Relaxed surfaces of WMo2O6 (P42/mnm)

Miller indices refer to the conventional cell with roughly a = 4.8 Å, c = 9.7 Å. A slab's termination, or an adsorbate's site, needn't be the most stable one. Unless it was free, the lattice is the bulk crystal's, which may come from another functional.

A (110) slab with O added as an adsorbate (12 Mo, 37 O and 6 W atoms), relaxed in r2SCAN+U with the first 18 atoms held:
55
Lattice="6.7538 0 0 0 9.3675 0 0 0 24.3673" pbc="T T F"
O 0.008 3.32 6.327
O 0.003 6.235 6.337
O 0.008 9.341 6.266
O 2.132 1.434 7.449
Mo 0.007 7.907 7.4
O 2.13 8.03 7.395
O 4.636 8.032 7.394
O 4.634 1.432 7.458
Mo 0.006 1.596 7.536
W 0.005 4.743 7.464
O 2.009 4.75 7.466
O 4.758 4.749 7.471
W 3.383 0.049 7.734
Mo 3.382 3.203 7.658
Mo 3.382 6.282 7.671
O 0.005 3.327 8.828
O 0.01 6.171 8.833
O 0.005 9.298 8.941
O 3.376 0.011 9.516
O 3.369 3.167 9.634
O 3.37 6.219 9.66
W 6.751 0 10.921
O 1.271 1.431 10.9
O 5.477 1.431 10.886
Mo 6.753 3.175 10.939
W 3.375 4.68 10.937
O 5.291 4.688 10.937
Mo 6.753 6.222 10.939
O 1.283 7.958 10.943
O 5.47 7.955 10.932
Mo 3.375 1.552 11.021
O 1.459 4.688 10.951
Mo 3.376 7.852 11.03
O 3.381 6.19 12.244
O 3.378 3.187 12.27
O 3.378 0.023 12.383
O 6.741 0.021 12.839
O 6.742 3.234 13.054
O 6.745 6.151 13.056
Mo 3.364 6.253 14.237
O 2.048 1.472 14.283
O 4.684 1.475 14.284
Mo 6.745 1.572 14.266
Mo 3.367 3.149 14.255
Mo 6.745 7.833 14.264
O 2.049 7.929 14.268
O 4.685 7.922 14.269
O 1.964 4.702 14.428
O 4.772 4.702 14.425
W 3.371 0.017 14.476
W 6.74 4.706 14.523
O 6.745 0.013 15.402
O 6.749 3.229 15.559
O 6.747 6.176 15.566
O 3.375 0.005 16.186

A (110) slab with O added as an adsorbate (12 Mo, 37 O and 6 W atoms, net moment 2 μB), relaxed in r2SCAN+U with the first 18 atoms held:
55
Lattice="6.7538 0 0 0 9.3675 0 0 0 24.3673" pbc="T T F"
O 0.008 3.32 6.327
O 0.003 6.235 6.337
O 0.008 9.341 6.266
O 2.132 1.434 7.449
Mo 0.007 7.907 7.4
O 2.13 8.03 7.395
O 4.636 8.032 7.394
O 4.634 1.432 7.458
Mo 0.006 1.596 7.536
W 0.005 4.743 7.464
O 2.009 4.75 7.466
O 4.758 4.749 7.471
W 3.383 0.049 7.734
Mo 3.382 3.203 7.658
Mo 3.382 6.282 7.671
O 0.005 3.327 8.828
O 0.01 6.171 8.833
O 0.005 9.298 8.941
O 3.379 0.014 9.518
O 3.377 3.142 9.636
O 3.382 6.214 9.655
O 1.274 1.437 10.911
O 5.483 1.436 10.907
Mo 0.004 3.188 10.933
O 1.468 4.69 10.925
W 3.379 4.668 10.936
O 5.291 4.689 10.92
Mo 0.001 6.224 10.934
O 1.291 7.963 10.935
O 5.47 7.963 10.932
W 0.003 9.364 10.935
Mo 3.38 1.55 11.032
Mo 3.38 7.84 11.018
O 3.382 6.179 12.225
O 3.382 3.187 12.287
O 3.38 9.356 12.399
O 0.001 0.015 12.858
O 0.006 3.376 13.032
O 6.751 6.146 13.013
Mo 3.386 6.3 14.21
O 1.99 7.909 14.153
O 4.784 7.906 14.152
Mo 0.003 1.597 14.3
Mo 3.386 3.195 14.284
Mo 0.003 7.844 14.299
W 3.375 0.07 14.442
O 2.11 1.48 14.369
O 4.65 1.476 14.361
W 0.01 4.706 14.449
O 1.989 4.759 14.454
O 4.78 4.759 14.459
O 0.004 9.274 15.439
O 0.013 6.285 15.482
O 0.007 3.295 15.568
O 3.388 9.015 16.102

A (110) slab with O added as an adsorbate (12 Mo, 37 O and 6 W atoms), relaxed in r2SCAN+U with the first 18 atoms held:
55
Lattice="6.7538 0 0 0 9.3675 0 0 0 24.3673" pbc="T T F"
O 0.008 3.32 6.327
O 0.003 6.235 6.337
O 0.008 9.341 6.266
O 2.132 1.434 7.449
Mo 0.007 7.907 7.4
O 2.13 8.03 7.395
O 4.636 8.032 7.394
O 4.634 1.432 7.458
Mo 0.006 1.596 7.536
W 0.005 4.743 7.464
O 2.009 4.75 7.466
O 4.758 4.749 7.471
W 3.383 0.049 7.734
Mo 3.382 3.203 7.658
Mo 3.382 6.282 7.671
O 0.005 3.327 8.828
O 0.01 6.171 8.833
O 0.005 9.298 8.941
O 3.382 0.013 9.518
O 3.379 3.136 9.633
O 3.382 6.207 9.657
O 1.28 1.439 10.911
O 5.49 1.458 10.89
Mo 0.021 3.194 10.949
W 3.391 4.636 10.899
O 1.488 4.716 10.936
O 5.294 4.705 10.931
Mo 0.01 6.236 10.942
O 1.293 7.972 10.944
O 5.47 7.956 10.925
W 6.75 0.008 10.956
Mo 3.386 1.529 11.048
Mo 3.379 7.863 11.007
O 3.385 6.187 12.235
O 3.376 3.181 12.277
O 3.407 9.353 12.406
O 6.711 0.033 12.843
O 0.05 3.377 13.032
O 6.751 6.15 13.04
Mo 3.347 6.284 14.114
O 2.05 7.894 14.213
O 4.625 1.447 14.35
O 2.062 1.476 14.329
Mo 6.725 1.615 14.285
Mo 3.371 3.161 14.276
Mo 6.737 7.866 14.347
O 4.748 4.742 14.399
O 4.605 7.786 14.352
W 3.316 0.068 14.525
W 6.701 4.748 14.481
O 2.059 4.826 14.487
O 6.725 9.298 15.475
O 0.015 3.303 15.556
O 0.004 6.194 15.568
O 3.311 9.255 16.221

A (110) slab with O added as an adsorbate (12 Mo, 37 O and 6 W atoms, net moment 2 μB), relaxed in r2SCAN+U with the first 18 atoms held:
55
Lattice="6.7538 0 0 0 9.3675 0 0 0 24.3673" pbc="T T F"
O 0.008 3.32 6.327
O 0.003 6.235 6.337
O 0.008 9.341 6.266
O 2.132 1.434 7.449
Mo 0.007 7.907 7.4
O 2.13 8.03 7.395
O 4.636 8.032 7.394
O 4.634 1.432 7.458
Mo 0.006 1.596 7.536
W 0.005 4.743 7.464
O 2.009 4.75 7.466
O 4.758 4.749 7.471
W 3.383 0.049 7.734
Mo 3.382 3.203 7.658
Mo 3.382 6.282 7.671
O 0.005 3.327 8.828
O 0.01 6.171 8.833
O 0.005 9.298 8.941
O 3.381 0.012 9.516
O 3.382 3.153 9.638
O 3.384 6.215 9.654
O 1.27 1.432 10.926
O 5.493 1.431 10.924
Mo 0.006 3.186 10.92
O 1.465 4.7 10.932
W 3.383 4.676 10.931
O 5.301 4.7 10.931
Mo 0.006 6.239 10.927
O 1.301 7.962 10.912
O 5.467 7.961 10.914
W 0.006 9.352 10.933
Mo 3.382 1.535 11.039
Mo 3.384 7.849 11.028
O 3.385 6.183 12.234
O 3.382 3.187 12.268
O 3.383 9.366 12.399
O 0.006 9.299 12.862
O 0.005 3.362 13.021
O 0.005 6.307 13.036
Mo 0.006 1.584 14.225
Mo 3.383 6.264 14.224
O 2.099 1.465 14.312
O 4.664 1.46 14.318
Mo 3.384 3.145 14.251
O 2.069 7.901 14.302
O 4.698 7.902 14.308
O 1.966 4.719 14.405
O 4.801 4.72 14.408
Mo 0.004 7.802 14.384
W 3.38 0.029 14.516
W 0.006 4.658 14.472
O 0.006 9.217 15.42
O 0.009 6.208 15.516
O 0.009 3.259 15.572
O 3.374 9.327 16.227

A (110) slab (12 Mo, 36 O and 6 W atoms), relaxed in r2SCAN+U with the first 18 atoms held:
54
Lattice="6.7538 0 0 0 9.3675 0 0 0 24.3673" pbc="T T F"
O 0.008 3.32 6.327
O 0.003 6.235 6.337
O 0.008 9.341 6.266
O 2.132 1.434 7.449
Mo 0.007 7.907 7.4
O 2.13 8.03 7.395
O 4.636 8.032 7.394
O 4.634 1.432 7.458
Mo 0.006 1.596 7.536
W 0.005 4.743 7.464
O 2.009 4.75 7.466
O 4.758 4.749 7.471
W 3.383 0.049 7.734
Mo 3.382 3.203 7.658
Mo 3.382 6.282 7.671
O 0.005 3.327 8.828
O 0.01 6.171 8.833
O 0.005 9.298 8.941
O 3.381 0.013 9.517
O 3.385 3.163 9.631
O 3.38 6.186 9.649
O 1.267 1.433 10.919
O 5.482 1.425 10.924
Mo 0.001 3.182 10.934
O 1.47 4.688 10.95
O 5.303 4.704 10.944
Mo 0.016 6.238 10.947
O 1.311 7.963 10.908
O 5.468 7.951 10.905
Mo 3.373 1.586 10.986
W 3.386 4.664 10.967
Mo 3.394 7.795 10.968
W 0.007 9.349 10.965
O 3.382 6.184 12.238
O 3.4 3.18 12.285
O 3.342 9.361 12.316
O 6.748 9.288 12.871
O 6.739 3.34 13.033
O 0.038 6.328 13.058
W 3.359 9.343 14.181
O 2.049 1.549 14.342
Mo 6.735 1.564 14.283
Mo 3.349 3.128 14.295
Mo 3.387 6.246 14.256
O 1.936 4.717 14.397
O 4.812 4.709 14.394
O 4.738 7.782 14.445
O 4.607 1.466 14.499
W 6.748 4.621 14.49
O 2.076 7.847 14.548
Mo 6.735 7.751 14.469
O 6.75 9.212 15.463
O 6.749 3.247 15.62
O 6.743 6.159 15.571

A (110) slab with O2H added as an adsorbate (1 H, 12 Mo, 38 O and 6 W atoms, net moment 1 μB), relaxed in r2SCAN+U with the first 18 atoms held:
57
Lattice="6.7538 0 0 0 9.3675 0 0 0 24.3673" pbc="T T F"
O 0.008 3.32 6.327
O 0.003 6.235 6.337
O 0.008 9.341 6.266
O 2.132 1.434 7.449
Mo 0.007 7.907 7.4
O 2.13 8.03 7.395
O 4.636 8.032 7.394
O 4.634 1.432 7.458
Mo 0.006 1.596 7.536
W 0.005 4.743 7.464
O 2.009 4.75 7.466
O 4.758 4.749 7.471
W 3.383 0.049 7.734
Mo 3.382 3.203 7.658
Mo 3.382 6.282 7.671
O 0.005 3.327 8.828
O 0.01 6.171 8.833
O 0.005 9.298 8.941
O 3.375 0.014 9.52
O 3.373 3.158 9.635
O 3.373 6.231 9.657
O 1.272 1.424 10.908
O 5.474 1.427 10.891
Mo 6.751 3.178 10.943
O 1.464 4.69 10.944
O 5.294 4.695 10.927
Mo 0.002 6.219 10.948
O 5.461 7.946 10.907
O 1.295 7.956 10.928
W 6.751 9.357 10.926
Mo 3.376 1.586 11.005
W 3.378 4.676 10.961
Mo 3.379 7.817 11.001
O 3.393 3.211 12.271
O 3.385 6.191 12.256
O 3.391 0.027 12.396
O 6.722 9.316 12.825
O 6.727 3.253 13.039
O 6.748 6.146 13.071
O 1.983 1.497 14.097
O 4.733 1.491 14.204
Mo 6.735 1.514 14.233
Mo 3.353 3.032 14.303
Mo 3.363 6.166 14.277
Mo 6.732 7.768 14.303
W 3.355 9.358 14.275
O 1.951 4.638 14.44
O 2.068 7.843 14.358
O 4.657 7.853 14.402
O 4.783 4.625 14.471
W 6.737 4.616 14.534
O 0.037 9.356 15.408
O 0.038 3.152 15.587
O 6.745 6.113 15.564
O 3.247 0.556 16.162
O 3.171 1.98 16.407
H 2.253 2.047 16.724

A (110) slab with O2H added as an adsorbate (1 H, 12 Mo, 38 O and 6 W atoms, net moment 1 μB), relaxed in r2SCAN+U with the first 18 atoms held:
57
Lattice="6.7538 0 0 0 9.3675 0 0 0 24.3673" pbc="T T F"
O 0.008 3.32 6.327
O 0.003 6.235 6.337
O 0.008 9.341 6.266
O 2.132 1.434 7.449
Mo 0.007 7.907 7.4
O 2.13 8.03 7.395
O 4.636 8.032 7.394
O 4.634 1.432 7.458
Mo 0.006 1.596 7.536
W 0.005 4.743 7.464
O 2.009 4.75 7.466
O 4.758 4.749 7.471
W 3.383 0.049 7.734
Mo 3.382 3.203 7.658
Mo 3.382 6.282 7.671
O 0.005 3.327 8.828
O 0.01 6.171 8.833
O 0.005 9.298 8.941
O 3.375 0.008 9.519
O 3.364 3.144 9.637
O 3.356 6.248 9.659
W 6.744 0.005 10.926
O 1.266 1.43 10.9
O 5.461 1.437 10.868
Mo 6.741 3.179 10.939
O 1.458 4.685 10.943
W 3.374 4.685 10.934
O 5.288 4.7 10.911
Mo 6.753 6.226 10.936
O 5.462 7.953 10.919
Mo 3.37 1.557 11.018
Mo 3.379 7.843 11.029
O 1.283 7.975 10.96
O 3.406 3.195 12.246
O 3.379 6.185 12.233
O 3.404 0.006 12.454
O 6.686 0.035 12.83
O 6.687 3.239 13.048
O 6.731 6.16 13.045
O 2.001 1.587 14.113
Mo 3.328 3.193 14.241
Mo 3.339 6.289 14.236
Mo 6.696 7.824 14.24
O 1.974 7.875 14.215
Mo 6.707 1.592 14.269
O 4.709 7.871 14.269
W 3.307 0.034 14.375
O 4.638 1.535 14.42
O 1.92 4.734 14.382
O 4.764 4.731 14.434
W 6.713 4.717 14.524
O 0.148 0.04 15.44
O 0.001 3.241 15.567
O 6.733 6.184 15.568
O 3.522 8.747 16.21
H 1.614 0.043 16.28
O 2.548 0.435 16.385

A (110) slab with O2H added as an adsorbate (1 H, 12 Mo, 38 O and 6 W atoms, net moment 1 μB), relaxed in r2SCAN+U with the first 18 atoms held:
57
Lattice="6.7538 0 0 0 9.3675 0 0 0 24.3673" pbc="T T F"
O 0.008 3.32 6.327
O 0.003 6.235 6.337
O 0.008 9.341 6.266
O 2.132 1.434 7.449
Mo 0.007 7.907 7.4
O 2.13 8.03 7.395
O 4.636 8.032 7.394
O 4.634 1.432 7.458
Mo 0.006 1.596 7.536
W 0.005 4.743 7.464
O 2.009 4.75 7.466
O 4.758 4.749 7.471
W 3.383 0.049 7.734
Mo 3.382 3.203 7.658
Mo 3.382 6.282 7.671
O 0.005 3.327 8.828
O 0.01 6.171 8.833
O 0.005 9.298 8.941
O 3.376 0.009 9.52
O 3.381 3.143 9.64
O 3.376 6.246 9.662
W 6.752 0.005 10.928
O 1.269 1.44 10.907
O 5.475 1.438 10.896
Mo 6.751 3.191 10.933
O 1.47 4.692 10.926
W 3.383 4.684 10.934
O 5.297 4.709 10.912
Mo 0.011 6.234 10.917
O 1.296 7.972 10.939
O 5.471 7.958 10.92
Mo 3.372 1.544 11.036
Mo 3.385 7.851 11.045
O 3.378 6.182 12.244
O 3.41 3.194 12.256
O 3.389 0.009 12.465
O 6.728 0.005 12.833
O 6.72 3.34 13.027
O 0.024 6.192 13.015
O 2.059 1.508 14.15
Mo 3.348 3.142 14.247
Mo 3.373 6.258 14.247
Mo 6.711 7.752 14.197
O 4.723 7.881 14.19
Mo 6.74 1.581 14.254
O 2.032 7.921 14.264
O 4.618 1.417 14.419
O 1.964 4.701 14.418
O 4.774 4.705 14.439
W 3.336 0.025 14.458
W 6.74 4.635 14.513
O 6.745 6.161 15.506
O 0.01 3.226 15.613
O 0.011 9.287 15.557
O 3.728 8.75 16.237
H 0.7 9.271 16.238
O 2.697 0.375 16.261

A (110) slab with O2H added as an adsorbate (1 H, 12 Mo, 38 O and 6 W atoms, net moment 1 μB), relaxed in r2SCAN+U with the first 18 atoms held:
57
Lattice="6.7538 0 0 0 9.3675 0 0 0 24.3673" pbc="T T F"
O 0.008 3.32 6.327
O 0.003 6.235 6.337
O 0.008 9.341 6.266
O 2.132 1.434 7.449
Mo 0.007 7.907 7.4
O 2.13 8.03 7.395
O 4.636 8.032 7.394
O 4.634 1.432 7.458
Mo 0.006 1.596 7.536
W 0.005 4.743 7.464
O 2.009 4.75 7.466
O 4.758 4.749 7.471
W 3.383 0.049 7.734
Mo 3.382 3.203 7.658
Mo 3.382 6.282 7.671
O 0.005 3.327 8.828
O 0.01 6.171 8.833
O 0.005 9.298 8.941
O 3.373 0.012 9.52
O 3.367 3.13 9.639
O 3.362 6.241 9.654
O 1.26 1.432 10.933
O 5.473 1.434 10.907
Mo 6.743 3.19 10.926
O 1.457 4.694 10.928
W 3.374 4.678 10.93
O 5.291 4.71 10.901
Mo 0.003 6.24 10.925
O 1.297 7.972 10.929
O 5.457 7.956 10.893
W 6.746 9.356 10.942
Mo 3.37 1.547 11.033
Mo 3.38 7.836 11.023
O 3.398 3.199 12.25
O 3.369 6.177 12.22
O 3.396 9.354 12.461
O 6.702 9.31 12.848
O 6.698 3.366 13.022
O 6.741 6.308 13.025
O 2.049 1.559 14.162
Mo 6.707 1.585 14.233
Mo 3.33 3.176 14.248
Mo 3.343 6.278 14.224
O 4.703 7.828 14.243
O 1.994 7.852 14.325
W 3.316 0.03 14.385
O 4.596 1.535 14.423
O 1.901 4.746 14.392
O 4.775 4.739 14.418
Mo 6.692 7.775 14.364
W 6.715 4.648 14.486
O 0.01 9.205 15.43
O 6.704 6.203 15.527
O 6.741 3.254 15.593
O 3.693 8.786 16.219
O 2.641 0.383 16.496
H 1.818 9.218 16.544

A (110) slab with O2H added as an adsorbate (1 H, 12 Mo, 38 O and 6 W atoms, net moment 1 μB), relaxed in r2SCAN+U with the first 18 atoms held:
57
Lattice="6.7538 0 0 0 9.3675 0 0 0 24.3673" pbc="T T F"
O 0.008 3.32 6.327
O 0.003 6.235 6.337
O 0.008 9.341 6.266
O 2.132 1.434 7.449
Mo 0.007 7.907 7.4
O 2.13 8.03 7.395
O 4.636 8.032 7.394
O 4.634 1.432 7.458
Mo 0.006 1.596 7.536
W 0.005 4.743 7.464
O 2.009 4.75 7.466
O 4.758 4.749 7.471
W 3.383 0.049 7.734
Mo 3.382 3.203 7.658
Mo 3.382 6.282 7.671
O 0.005 3.327 8.828
O 0.01 6.171 8.833
O 0.005 9.298 8.941
O 3.384 0.012 9.52
O 3.386 3.144 9.631
O 3.388 6.218 9.657
O 1.28 1.437 10.904
O 5.486 1.431 10.914
Mo 0.007 3.188 10.936
O 1.468 4.688 10.92
O 5.299 4.692 10.931
Mo 0.01 6.228 10.935
O 1.304 7.963 10.915
O 5.471 7.964 10.924
W 0.009 9.359 10.932
Mo 3.383 1.582 11.002
W 3.384 4.672 10.965
Mo 3.386 7.809 11.009
O 3.373 6.16 12.232
O 3.379 3.186 12.293
O 3.376 0.008 12.395
O 0.024 9.354 12.848
O 0.015 3.364 13.039
O 0.026 6.244 13.024
O 4.773 7.873 14.119
O 2.017 7.879 14.191
W 3.391 0.029 14.28
Mo 0.012 1.624 14.277
Mo 3.387 3.209 14.308
Mo 3.395 6.353 14.281
Mo 0.014 7.859 14.337
O 2.126 1.524 14.427
O 4.654 1.529 14.403
O 4.808 4.768 14.437
W 0.014 4.722 14.475
O 1.965 4.776 14.46
O 6.732 6.274 15.515
O 6.75 9.206 15.458
O 0.005 3.301 15.574
O 3.475 8.812 16.179
O 3.495 7.375 16.394
H 4.377 7.279 16.789

A (110) slab with O2H added as an adsorbate (1 H, 12 Mo, 38 O and 6 W atoms, net moment 1 μB), relaxed in r2SCAN+U with the first 18 atoms held:
57
Lattice="6.7538 0 0 0 9.3675 0 0 0 24.3673" pbc="T T F"
O 0.008 3.32 6.327
O 0.003 6.235 6.337
O 0.008 9.341 6.266
O 2.132 1.434 7.449
Mo 0.007 7.907 7.4
O 2.13 8.03 7.395
O 4.636 8.032 7.394
O 4.634 1.432 7.458
Mo 0.006 1.596 7.536
W 0.005 4.743 7.464
O 2.009 4.75 7.466
O 4.758 4.749 7.471
W 3.383 0.049 7.734
Mo 3.382 3.203 7.658
Mo 3.382 6.282 7.671
O 0.005 3.327 8.828
O 0.01 6.171 8.833
O 0.005 9.298 8.941
O 3.387 0.009 9.52
O 3.391 3.158 9.626
O 3.392 6.215 9.664
W 0.014 0.006 10.938
O 1.29 1.445 10.872
O 5.481 1.435 10.893
Mo 0.009 3.185 10.95
O 1.476 4.681 10.926
O 5.295 4.686 10.947
Mo 0.013 6.218 10.948
O 1.302 7.959 10.93
O 5.48 7.962 10.946
Mo 3.385 1.592 10.981
W 3.385 4.673 10.968
Mo 3.389 7.813 11.007
O 3.367 6.163 12.246
O 3.376 3.171 12.301
O 3.372 0.038 12.376
O 0.041 0.058 12.828
O 0.031 3.328 13.05
O 0.039 6.121 13.032
O 4.736 7.952 14.049
O 2.083 7.959 14.17
W 3.406 0.002 14.266
Mo 0.022 1.572 14.33
Mo 3.399 3.184 14.304
Mo 3.417 6.318 14.288
Mo 0.022 7.85 14.272
O 4.655 1.427 14.4
O 2.147 1.407 14.458
W 0.033 4.702 14.495
O 2.017 4.736 14.497
O 4.781 4.723 14.454
O 6.722 6.202 15.541
O 6.733 9.237 15.485
O 0.01 3.262 15.59
O 3.549 8.811 16.171
O 3.631 7.378 16.379
H 4.542 7.306 16.714
